Relaxed structures: Sr2SiS4

One point defect at a time was put into Sr2SiS4: S vacancy (5-fold site); S vacancy (3-fold site). The perfect cell has 28 atoms. Its lattice was held, and the atoms relaxed.

Sr2SiS4 (Ama2), relaxed in HSE06:
{"group": "Ama2", "cell": {"a": 9.793, "b": 10.231, "c": 7.111}, "sites": [["S", "4b", 0.25, 0.0804, 0.7529], ["S", "4b", 0.25, 0.413, 0.6775], ["S", "8c", 0.0722, 0.2201, 0.3669], ["Si", "4b", 0.25, 0.228, 0.5384], ["Sr", "4a", 0, 0, 0.998], ["Sr", "4b", 0.25, 0.3164, 0.0528]]}

A neutral S vacancy (5-fold site) in Sr2SiS4 (Ama2), 28-atom cell, relaxed in HSE06:
27
Lattice="0 0 -7.1107 -9.7927 0 0 0 10.2312 0" pbc="T T T"
S -4.194 7.387 -6.168
S -0.703 7.387 -6.168
S -9.072 2.782 -6.082
S -5.617 2.782 -6.082
S -2.448 0.819 -5.343
S -7.345 6.268 -4.859
S -2.448 4.223 -4.781
Si -7.345 8.283 -3.913
Sr -2.448 8.327 -3.928
Sr -7.345 1.675 -3.844
Si -2.448 2.322 -3.805
Sr -9.723 5.173 -3.611
Sr -4.966 5.173 -3.611
S -4.191 2.244 -2.581
S -0.705 2.244 -2.581
S -9.105 8.024 -2.574
S -5.584 8.024 -2.574
S -7.345 4.151 -1.802
S -2.448 5.928 -1.794
S -2.448 9.326 -1.297
S -7.345 0.771 -1.121
Sr -7.345 6.867 -0.538
Sr -2.448 3.275 -0.361
Si -2.448 7.444 -0.282
Si -7.345 2.705 -0.199
Sr -4.814 10.21 -0.076
Sr -0.082 10.21 -0.076

A neutral S vacancy (5-fold site) in Sr2SiS4 (Ama2), 28-atom cell, relaxed in PBEsol:
27
Lattice="0 0 -7.0403 -9.6574 0 0 0 10.0565 0" pbc="T T T"
S -4.173 7.224 -6.098
S -0.656 7.224 -6.098
S -8.981 2.762 -6.001
S -5.505 2.762 -6.001
S -2.414 0.774 -5.304
S -7.243 6.128 -4.836
S -2.414 4.173 -4.74
Si -7.243 8.155 -3.92
Sr -2.414 8.156 -3.884
Sr -7.243 1.662 -3.804
Si -2.414 2.271 -3.754
Sr -9.587 5.078 -3.57
Sr -4.899 5.078 -3.57
S -9.012 7.927 -2.57
S -5.474 7.927 -2.57
S -4.17 2.186 -2.534
S -0.659 2.186 -2.534
S -7.243 4.118 -1.808
S -2.414 5.799 -1.81
S -2.414 9.199 -1.29
S -7.243 0.74 -1.119
Sr -7.243 6.805 -0.544
Sr -2.414 3.193 -0.35
Si -2.414 7.306 -0.281
Si -7.243 2.679 -0.189
Sr -4.758 10.028 -0.037
Sr -0.071 10.028 -0.037

A neutral S vacancy (5-fold site) in Sr2SiS4 (Ama2), 28-atom cell, relaxed in r2SCAN:
27
Lattice="0 0 -7.1168 -9.7768 0 0 0 10.2046 0" pbc="T T T"
S -4.197 7.339 -6.183
S -0.692 7.339 -6.183
S -9.066 2.806 -6.074
S -5.599 2.806 -6.074
S -2.444 0.8 -5.338
S -7.333 6.233 -4.882
S -2.444 4.201 -4.774
Si -7.333 8.26 -3.96
Sr -2.444 8.287 -3.93
Sr -7.333 1.663 -3.837
Si -2.444 2.3 -3.793
Sr -9.703 5.15 -3.619
Sr -4.963 5.15 -3.619
S -4.193 2.214 -2.571
S -0.695 2.214 -2.571
S -9.099 8.038 -2.611
S -5.566 8.038 -2.611
S -7.333 4.166 -1.795
S -2.444 5.898 -1.805
S -2.444 9.298 -1.297
S -7.333 0.784 -1.104
Sr -7.333 6.896 -0.543
Sr -2.444 3.262 -0.35
Si -2.444 7.412 -0.287
Si -7.333 2.724 -0.183
Sr -4.806 10.187 -0.06
Sr -0.083 10.187 -0.06

A neutral S vacancy (3-fold site) in Sr2SiS4 (Ama2), 28-atom cell, relaxed in HSE06:
27
Lattice="0 0 -7.1107 -9.7927 0 0 0 10.2312 0" pbc="T T T"
Sr -9.769 0.018 -6.723
S -5.608 2.793 -6.268
S -4.184 7.393 -6.313
S -9.09 2.879 -6.119
S -0.721 7.385 -6.035
S -2.549 0.838 -5.376
S -7.289 9.358 -5.286
S -2.559 4.251 -4.855
S -7.248 5.964 -4.816
Sr -7.217 1.852 -3.949
Si -2.498 2.362 -3.866
Sr -2.784 8.394 -3.933
Sr -9.768 5.07 -3.753
Si -7.478 7.841 -3.65
Sr -4.914 5.129 -3.394
S -0.739 2.287 -2.702
S -4.215 2.248 -2.596
S -5.517 7.968 -2.587
S -7.413 4.292 -1.796
S -2.274 5.973 -1.824
S -7.5 0.847 -1.28
S -2.203 9.359 -1.29
Sr -2.378 3.238 -0.407
Si -7.39 2.755 -0.3
Sr -7.216 7.033 -0.313
Si -2.362 7.476 -0.294
Sr -4.884 10.225 -0.221

A neutral S vacancy (3-fold site) in Sr2SiS4 (Ama2), 28-atom cell, relaxed in PBEsol:
27
Lattice="0 0 -7.0403 -9.6574 0 0 0 10.0565 0" pbc="T T T"
Sr -9.637 0.03 -6.659
S -5.495 2.768 -6.198
S -4.157 7.229 -6.221
S -8.999 2.86 -6.049
S -0.666 7.242 -5.963
S -2.525 0.798 -5.346
S -7.18 9.222 -5.252
S -2.518 4.207 -4.818
S -7.131 5.83 -4.797
Sr -7.124 1.857 -3.909
Sr -2.724 8.233 -3.888
Si -2.46 2.314 -3.822
Sr -9.627 4.995 -3.713
Si -7.384 7.703 -3.617
Sr -4.835 5.049 -3.35
S -0.689 2.219 -2.661
S -4.187 2.191 -2.553
S -5.427 7.849 -2.535
S -7.316 4.249 -1.809
S -2.236 5.847 -1.829
S -7.4 0.805 -1.284
S -2.178 9.228 -1.279
Sr -2.354 3.157 -0.401
Si -7.287 2.718 -0.297
Sr -7.172 6.939 -0.321
Si -2.333 7.338 -0.279
Sr -4.825 10.038 -0.208

A neutral S vacancy (3-fold site) in Sr2SiS4 (Ama2), 28-atom cell, relaxed in r2SCAN:
27
Lattice="0 0 -7.1168 -9.7768 0 0 0 10.2046 0" pbc="T T T"
Sr -9.756 0.027 -6.733
S -5.594 2.807 -6.271
S -4.177 7.348 -6.313
S -9.089 2.895 -6.131
S -0.697 7.348 -6.05
S -2.55 0.823 -5.379
S -7.276 9.352 -5.288
S -2.552 4.236 -4.857
S -7.23 5.951 -4.83
Sr -7.215 1.866 -3.946
Si -2.492 2.346 -3.864
Sr -2.766 8.36 -3.934
Sr -9.748 5.063 -3.759
Si -7.469 7.827 -3.656
Sr -4.903 5.118 -3.398
S -0.727 2.259 -2.704
S -4.215 2.225 -2.597
S -5.508 7.963 -2.582
S -7.403 4.293 -1.8
S -2.265 5.946 -1.828
S -7.486 0.847 -1.28
S -2.199 9.332 -1.291
Sr -2.378 3.221 -0.404
Si -7.378 2.758 -0.297
Sr -7.241 7.027 -0.321
Si -2.355 7.446 -0.292
Sr -4.877 10.193 -0.218
